Relaxed surfaces of SrGa2SeS3 (Fddd)

Miller indices refer to the conventional cell with roughly a = 21.3 Å, b = 20.7 Å, c = 12.4 Å. A slab's termination, or an adsorbate's site, needn't be the most stable one. Unless it was free, the lattice is the bulk crystal's, which may come from another functional.

A (110) slab (32 Ga, 48 S, 16 Se and 16 Sr atoms), relaxed in r2SCAN with the first 40 atoms held:
112
Lattice="12.3802 0 0 0 14.8835 0 0 0 29.4174" pbc="T T F"
Ga 11.328 0.954 12.078
Ga 1.052 8.395 12.078
Ga 4.594 0.369 12.698
Ga 7.786 7.811 12.698
Sr 1.548 3.891 12.879
Sr 7.738 3.891 12.879
Sr 4.643 11.333 12.879
Sr 10.833 11.333 12.879
Ga 4.594 7.413 13.061
Ga 7.786 14.855 13.061
Ga 11.328 6.829 13.68
Ga 1.052 14.27 13.68
S 12.372 1.396 14.082
S 9.125 6.521 14.052
S 0.008 8.838 14.082
S 3.255 13.963 14.052
Se 6.205 1.452 14.152
Se 6.176 8.894 14.152
S 3.153 6.184 14.278
S 9.227 13.626 14.278
S 12.322 5.341 15.14
S 0.058 12.783 15.14
Se 9.271 2.675 15.346
Se 3.109 10.116 15.346
S 3.103 2.745 15.401
S 9.277 10.187 15.401
S 6.351 5.124 15.482
S 6.03 12.565 15.482
Ga 4.147 4.759 15.798
Ga 8.233 12.201 15.798
Ga 10.881 4.153 16.396
Ga 1.499 11.595 16.396
Sr 10.833 0.197 16.542
Sr 1.548 7.639 16.542
Sr 4.643 0.314 16.656
Sr 7.738 7.755 16.656
Ga 7.689 3.799 16.802
Ga 4.691 11.241 16.802
Ga 2.043 3.193 17.401
Ga 10.337 10.635 17.401
Se 9.054 2.543 7.697
S 6.411 5.701 7.666
Se 3.326 9.985 7.697
S 5.969 13.143 7.666
S 2.845 2.394 8.025
S 12.14 4.93 7.998
S 9.535 9.836 8.025
S 0.24 12.371 7.998
Ga 7.474 4.169 8.738
Ga 4.906 11.61 8.738
Ga 1.514 3.965 8.913
Ga 10.866 11.407 8.913
Sr 7.617 0.06 9.136
Ga 10.625 3.569 9.14
Sr 4.763 7.502 9.136
Ga 1.755 11.011 9.14
Sr 10.791 7.436 9.373
Sr 1.589 14.878 9.373
Ga 4.091 2.94 9.898
Ga 8.289 10.382 9.898
S 6.282 2.688 10.149
S 6.098 10.13 10.149
S 3 4.956 10.311
S 9.38 12.398 10.311
S 12.223 2.429 10.427
Se 9.196 5.033 10.385
S 0.157 9.871 10.427
Se 3.184 12.475 10.385
S 3.114 1.584 11.526
S 9.267 9.026 11.526
Se 6.191 6.318 11.632
Se 6.189 13.759 11.632
S 9.132 1.269 11.705
S 0.015 6.38 11.693
S 3.248 8.71 11.705
S 12.365 13.821 11.693
S 12.229 2.8 17.7
S 0.151 10.242 17.7
S 3.067 5.221 17.766
S 9.313 12.662 17.766
Se 9.306 5.265 17.86
Se 3.074 12.707 17.86
S 6.191 2.652 18.008
S 6.19 10.094 18.008
S 2.933 1.736 19.072
Se 0.062 6.515 19.081
S 9.447 9.178 19.072
Se 12.319 13.957 19.081
S 6.307 6.701 19.186
S 6.074 14.142 19.186
S 9.379 1.455 19.305
S 3.002 8.897 19.305
Ga 7.176 1.28 19.593
Ga 5.204 8.722 19.593
Sr 10.935 4.008 20.231
Sr 4.568 4.275 20.194
Sr 1.446 11.45 20.231
Sr 7.813 11.717 20.194
Ga 1.352 0.546 20.332
Ga 11.029 7.988 20.332
Ga 4.594 0.255 20.605
Ga 7.786 7.697 20.605
Ga 1.794 7.402 20.694
Ga 10.586 14.844 20.694
S 5.951 1.815 21.476
S 9.515 6.683 21.516
S 6.429 9.257 21.476
S 2.865 14.125 21.516
Se 12.141 1.571 21.768
S 2.843 5.861 21.766
Se 0.239 9.013 21.768
S 9.537 13.302 21.766

A (211) slab (48 Ga, 72 S, 24 Se and 24 Sr atoms), relaxed in r2SCAN:
168
Lattice="12.1056 0 0 -0.5556 30.099 0 0 0 25.7802" pbc="T T F"
S 2.975 16.67 7.638
S 3.271 1.777 7.809
Se -0.122 13.703 7.771
S 5.772 13.838 7.803
Se -0.448 28.837 7.813
S 8.71 16.176 7.925
S 5.47 28.988 7.862
S 8.965 1.249 8.081
Se 1.606 10.585 8.186
Se 7.671 10.61 8.286
S 10.785 23.314 8.284
S 10.522 8.149 8.448
S 4.698 23.443 8.413
S 1.368 25.687 8.382
S 7.458 25.724 8.441
S 4.501 8.26 8.562
Ga 4.279 15.362 8.737
Ga 0.846 23.665 8.743
Ga 4.54 0.384 8.84
Ga 10.511 15.229 8.774
Ga 6.881 23.71 8.778
Ga 10.76 0.243 8.879
Ga 2.322 8.58 8.908
Ga 8.365 8.557 8.89
Sr 10.754 11.18 9.115
Ga 7.276 14.808 9.146
Sr 10.424 26.268 9.08
Sr 4.623 11.381 9.16
Sr 1.615 18.61 9.183
Sr 4.312 26.46 9.152
Ga 6.98 29.912 9.231
Sr 7.525 18.605 9.346
Sr 1.867 3.65 9.4
Se 10.576 19.471 9.511
Sr 7.716 3.625 9.553
Se 4.557 19.565 9.564
S 7.727 21.844 9.654
S 1.679 21.857 9.715
S 10.8 4.454 9.819
Ga 10.028 21.842 9.792
S 4.782 4.519 9.883
S 1.463 6.781 9.896
S 7.506 6.76 9.881
Ga 1.007 14.099 9.896
Ga 3.974 21.91 9.873
Ga 0.697 29.164 9.943
Ga 11.257 6.718 10.006
Ga 5.197 6.775 10.075
S 3.189 13.93 10.255
S 5.914 16.263 10.273
S 2.884 28.98 10.276
S 6.185 1.221 10.424
S 8.952 13.74 10.375
Se -0.128 16.247 10.351
S 8.663 28.796 10.402
Se 0.157 1.213 10.463
S 0.065 12.672 11.478
S -0.234 27.703 11.485
Se 8.979 25.075 11.631
Se 9.233 10.013 11.659
S 3.16 10.076 11.703
S 2.909 25.136 11.688
S 5.947 12.432 11.761
S 5.663 27.475 11.758
Ga 8.17 12.169 11.945
Ga 11.112 19.65 11.889
Ga 5.024 19.681 11.946
Ga 7.884 27.208 11.979
Ga 10.413 4.637 12.085
Ga 4.36 4.667 12.143
S 1.286 19.462 12.135
Se 10.591 21.991 12.149
S 7.32 19.484 12.192
Se 4.518 22.024 12.236
S 4.759 6.919 12.336
S 10.816 6.886 12.266
S 8.116 4.446 12.392
S 2.061 4.45 12.363
Ga 1.641 11.537 12.632
Ga 1.371 26.583 12.624
Sr 4.588 15.064 12.762
Sr 7.553 22.583 12.833
Sr 4.264 30.057 12.82
Sr 10.883 0.007 12.947
Sr 7.783 7.505 12.897
Sr 10.653 15.086 12.884
Sr 1.743 7.526 13.018
Sr 1.511 22.633 12.96
Ga 4.689 11.054 13.149
Ga 4.404 26.106 13.156
S 1.571 15.672 13.445
S 4.269 18.14 13.418
S 10.32 18.145 13.389
Se 1.813 0.567 13.545
S 7.621 15.704 13.514
Se 7.845 0.599 13.631
S 5.045 3.129 13.646
S 11.116 3.107 13.589
Ga 1.971 17.923 13.637
Ga 8.023 17.954 13.696
Ga 1.307 2.909 13.834
Ga 10.266 10.421 13.835
Ga 9.997 25.482 13.801
Ga 7.324 2.941 13.891
S 0.384 10.159 14.02
S 0.112 25.215 14.023
S 3.171 12.515 14.077
Se 9.204 12.577 14.121
S 2.866 27.554 14.092
Se 8.901 27.615 14.149
S 6.266 9.918 14.303
S 6.009 24.987 14.295
Se 6.174 21.377 15.318
Se 6.458 6.343 15.429
S 9.484 8.85 15.405
S 0.146 21.37 15.356
S 9.218 23.894 15.378
S 0.417 6.327 15.507
S 3.142 8.661 15.525
S 2.891 23.71 15.504
Ga 1.134 15.816 15.705
Ga 7.179 15.872 15.775
Ga 5.078 23.525 15.838
Ga 2.357 0.681 15.907
Ga 5.323 8.492 15.885
S 4.867 15.809 15.884
S 10.93 15.831 15.899
S 1.548 18.072 15.897
Ga 8.408 0.749 15.988
S 7.636 18.137 15.961
S 4.652 0.733 16.065
S 10.709 0.747 16.126
Se 1.774 3.025 16.216
Sr 10.72 18.966 16.227
Se 7.861 3.12 16.269
Sr 10.912 3.986 16.434
Sr 4.463 18.941 16.38
Ga 10.901 22.778 16.549
Sr 4.716 3.981 16.597
Ga 11.161 7.783 16.634
Sr 1.708 11.21 16.62
Sr 1.463 26.23 16.628
Sr 7.682 11.411 16.665
Sr 7.456 26.421 16.7
Ga 4.008 14.01 16.872
Ga 10.071 14.034 16.891
Ga 1.79 22.207 16.94
Ga 7.676 22.348 16.902
Ga 2.052 7.229 17.043
Ga 7.925 7.362 17.006
Ga 4.929 29.025 17.037
Ga 10.999 28.979 17.003
S 1.829 14.331 17.218
S 7.914 14.442 17.332
S 10.423 26.965 17.339
S 4.407 27.002 17.398
S 1.077 29.247 17.367
Se 10.765 11.981 17.494
S 7.095 29.376 17.496
Se 4.725 12.006 17.594
S 9.471 21.341 17.7
S 9.726 6.415 17.855
S 0.305 23.701 17.919
S 0.559 8.753 17.977
Se 6.453 8.887 18.009
S 3.06 20.814 17.972
Se 6.223 23.853 17.967
S 3.356 5.921 18.142

A (110) slab (32 Ga, 48 S, 16 Se and 16 Sr atoms), relaxed in r2SCAN with the first 48 atoms held:
112
Lattice="12.3802 0 0 0 14.8835 0 0 0 30.2797" pbc="T T F"
Ga 7.242 1.124 12.078
Ga 5.138 8.565 12.078
Ga 1.596 0.539 12.698
Ga 10.784 7.981 12.698
Sr 4.643 4.061 12.879
Sr 10.833 4.061 12.879
Sr 1.548 11.503 12.879
Sr 7.738 11.503 12.879
Ga 10.784 0.142 13.061
Ga 1.596 7.583 13.061
Ga 7.242 6.999 13.68
Ga 5.138 14.441 13.68
S 6.198 1.567 14.082
S 9.446 6.691 14.052
S 6.182 9.008 14.082
S 2.935 14.133 14.052
Se 12.366 1.623 14.152
Se 0.014 9.064 14.152
S 3.037 6.354 14.278
S 9.343 13.796 14.278
S 6.248 5.512 15.14
S 6.132 12.953 15.14
Se 9.3 2.845 15.346
Se 3.081 10.287 15.346
S 3.087 2.916 15.401
S 9.293 10.357 15.401
S 12.22 5.294 15.482
S 0.16 12.736 15.482
Ga 2.043 4.929 15.798
Ga 10.337 12.371 15.798
Ga 7.689 4.323 16.396
Ga 4.691 11.765 16.396
Sr 7.738 0.367 16.542
Sr 4.643 7.809 16.542
Sr 1.548 0.484 16.656
Sr 10.833 7.926 16.656
Ga 10.881 3.969 16.802
Ga 1.499 11.411 16.802
Ga 4.147 3.364 17.401
Ga 8.233 10.805 17.401
S 6.351 2.999 17.716
S 6.03 10.441 17.716
S 3.103 5.377 17.798
S 9.277 12.819 17.798
Se 9.271 5.448 17.852
Se 3.109 12.89 17.852
S 12.322 2.781 18.059
S 0.058 10.223 18.059
S 12.203 5.821 7.645
Se 9.499 2.681 7.715
Se 2.954 10.019 7.68
S 3.343 2.515 8.031
S 6.419 5.075 7.986
S 5.946 12.544 8.015
S 9.018 9.988 8.054
Ga 1.109 11.922 8.453
Ga 11.099 4.344 8.735
Ga 4.645 4.13 8.883
Ga 7.653 11.53 8.962
Sr 1.389 7.753 9.133
Ga 4.35 11.191 9.127
Ga 7.927 3.742 9.151
Sr 10.75 0.32 9.317
Sr 4.647 0.117 9.416
Sr 7.719 7.627 9.38
Ga 2.1 3.088 9.902
Ga 10.283 10.488 9.94
S 12.279 2.831 10.134
S 0.073 10.286 10.172
S 3.176 5.108 10.293
S 9.205 12.559 10.294
S 6.353 2.593 10.445
Se 9.374 5.213 10.36
Se 2.993 12.683 10.381
S 6.021 10.085 10.453
S 3.078 1.751 11.534
Se 12.378 6.48 11.637
S 9.257 9.171 11.557
Se 12.378 13.939 11.603
S 9.438 1.473 11.737
S 6.164 6.543 11.696
S 2.942 8.883 11.71
S 6.243 13.985 11.712
Se 6.363 6.879 18.832
S 3.273 1.843 18.953
S 9.205 9.437 19.08
S 12.276 14.317 19.083
S 12.292 6.741 19.223
S 9.069 1.772 19.356
S 3.206 8.866 19.365
Se 6.283 13.998 19.397
Ga 11.292 1.477 19.6
Ga 0.993 8.759 19.601
Sr 10.941 11.795 20.145
Sr 1.768 4.178 20.187
Ga 7.659 8.25 20.306
Sr 4.55 11.514 20.258
Ga 4.561 0.574 20.424
Sr 7.055 4.323 20.371
Ga 4.639 7.39 20.538
Ga 10.856 7.699 20.689
Ga 7.932 0.381 20.756
Ga 0.753 14.744 21.189
S 4.198 5.411 21.382
S 0.059 2.014 21.503
S 12.197 9.293 21.512
S 2.956 14.118 21.514
S 9.029 6.867 21.557
Se 5.961 9.106 21.744
S 9.376 13.627 21.746
Se 6.196 1.663 21.895
S 11.364 13.645 22.513

A (311) slab (32 Ga, 48 S, 16 Se and 16 Sr atoms), relaxed in r2SCAN with the first 39 atoms held:
112
Lattice="12.1056 0 0 2.6097 19.1828 0 0 0 27.9068" pbc="T T F"
S 9.065 7.574 11.733
S 4.481 16.892 11.819
Ga 6.772 16.744 11.948
S 10.534 16.936 11.886
Sr 4.609 2.171 11.992
S 2.783 7.252 11.953
Ga 12.825 16.761 11.973
Sr 10.662 2.217 12.06
Ga 5.006 6.941 12.126
Ga 10.605 6.181 12.613
Ga 1.501 5.63 12.982
Ga 7.1 4.871 13.47
Sr 1.444 9.595 13.536
S 9.323 4.56 13.643
Sr 7.497 9.641 13.603
Ga 13.996 14.234 13.622
Ga 7.943 14.251 13.648
S 4.181 14.058 13.71
S 10.234 14.102 13.776
S 3.041 4.238 13.863
Se 3.185 0.474 14.249
S 12.107 6.852 14.232
S 9.219 0.52 14.325
Se 6.072 6.904 14.303
S 4.477 10.114 14.323
S 10.516 10.123 14.317
Se 7.362 16.516 14.29
Se 13.406 16.484 14.311
S 6.178 3.105 14.618
S 12.001 2.778 14.831
S 7.194 12.5 14.849
S 13.247 12.452 14.776
Ga 4.895 12.301 14.93
Ga 10.948 12.3 14.929
Sr 4.331 16.974 15.011
Ga 2.118 2.499 15.052
Sr 10.384 17.019 15.079
Ga 7.717 1.756 15.566
Ga 10.719 1.204 15.933
S 7.303 3.755 7.827
S 1.361 3.806 7.903
Se 10.607 6.303 8.006
Se 4.52 6.245 8.111
Sr 13.32 18.882 8.098
Ga 5.118 4.076 8.313
Ga 11.337 4.211 8.344
Se 8.822 9.335 8.321
S 2.604 9.497 8.343
S 4.128 19.014 8.405
S 10.405 18.992 8.432
S 11.896 12.271 8.779
S 4.361 2.098 8.905
S 5.557 11.691 8.948
Ga 2.09 1.997 9.042
S 10.331 2.349 9.039
Ga 7.989 2.023 9.061
Sr 7.605 6.573 9.081
Sr 1.521 6.805 9.15
Ga 7.328 10.57 9.645
Ga 13.219 10.777 9.597
Ga 4.109 10.125 9.878
Ga 9.982 9.283 10.464
Ga 9.754 18.684 10.638
Sr 10.498 13.825 10.72
Ga 3.832 18.721 10.662
S 12.161 9.06 10.795
Sr 4.358 13.783 10.784
S 7.492 18.496 10.759
S 5.777 8.828 10.877
S 13.617 18.58 10.926
Se 13.465 14.555 11.239
S 1.602 1.702 11.295
S 7.602 1.691 11.292
Se 6.048 4.942 11.293
S 2.751 11.309 11.289
Se 7.378 14.48 11.268
S 12.105 4.975 11.359
Se 8.82 11.266 11.375
Sr 10.63 5.14 16.396
Ga 4.085 0.484 16.509
Sr 4.505 5.154 16.461
Ga 10.083 9.803 16.548
S 6.366 0.165 16.59
Ga 4.034 9.824 16.572
S 1.719 9.726 16.716
S 7.771 9.73 16.756
S 2.809 19.07 16.788
S 9.215 2.397 17.238
S 4.465 12.006 17.198
S 10.499 11.972 17.182
Se 3.083 2.481 17.304
Ga 6.897 7.76 17.305
Ga 12.97 7.759 17.292
S 9.112 15.247 17.256
Se 3.076 15.314 17.26
Se 7.602 5.621 17.484
Se 1.538 5.626 17.55
S 10.786 8.01 17.69
S 11.89 17.396 17.729
S 6.087 17.714 17.673
S 4.732 8.052 17.764
Sr 7.536 12.761 17.767
Sr 13.427 12.765 17.84
Ga 14.118 17.376 18.093
Ga 7.723 16.419 18.632
Sr 7.89 0.302 19.023
Ga 10.731 15.742 18.952
Ga 4.539 16.161 19
S 6.287 14.892 19.59
S 11.933 14.192 19.813
S 9.244 17.133 20.155
Se 3.034 17.425 20.25

A (100) slab (16 Ga, 24 S, 8 Se and 8 Sr atoms), relaxed in r2SCAN with the first 12 atoms held:
56
Lattice="12.1056 0 0 -5.775 10.6393 0 0 0 26.0439" pbc="T T F"
S 3.172 5.325 12.079
S 9.211 5.314 12.079
Se 6.048 0.019 12.167
Se 6.335 10.62 12.167
Sr 6.192 5.32 12.94
Sr 9.079 0 13.022
Sr 0.139 5.32 13.022
Sr 3.026 0 13.104
Se 7.616 2.655 13.876
Se 4.767 7.985 13.876
S 1.581 2.651 13.965
S -1.304 7.988 13.965
Sr 3.026 0 8.299
Sr 0.139 5.32 8.404
Se 0.008 0.078 8.481
Se 0.269 10.561 8.481
S -2.781 5.314 8.615
S 3.058 5.325 8.615
Ga 6.645 1.512 10.31
S 8.912 1.681 10.296
S 5.931 3.634 10.286
Ga 3.694 3.922 10.329
Ga -3.416 6.717 10.329
S 6.453 7.005 10.286
S 3.472 8.958 10.296
Ga 5.738 9.127 10.31
Ga 0.554 1.457 10.386
Ga 9.553 3.806 10.38
Ga 2.83 6.833 10.38
Ga -0.277 9.183 10.386
S 2.85 1.798 10.484
S -2.572 8.842 10.484
S -0.226 3.553 10.574
S 0.504 7.086 10.574
S -1.281 4.183 15.526
S 1.558 6.456 15.526
S 4.443 1.132 15.594
Ga 0.038 2.27 15.608
Ga 3.121 3.042 15.613
Ga -2.843 7.598 15.613
Ga 0.24 8.369 15.608
S -4.166 9.507 15.594
S 4.648 4.624 15.669
S 7.735 6.016 15.669
S 10.623 0.686 15.752
Ga 6.739 1.447 15.794
Ga 8.53 3.888 15.763
Ga 3.854 6.751 15.763
Ga 5.644 9.192 15.794
S 1.761 9.954 15.752
S 1.581 2.667 17.412
S -1.303 7.973 17.412
Se 7.647 2.682 17.603
Se 4.737 7.957 17.603
Sr 3.026 0 17.72
Sr 0.139 5.32 17.66
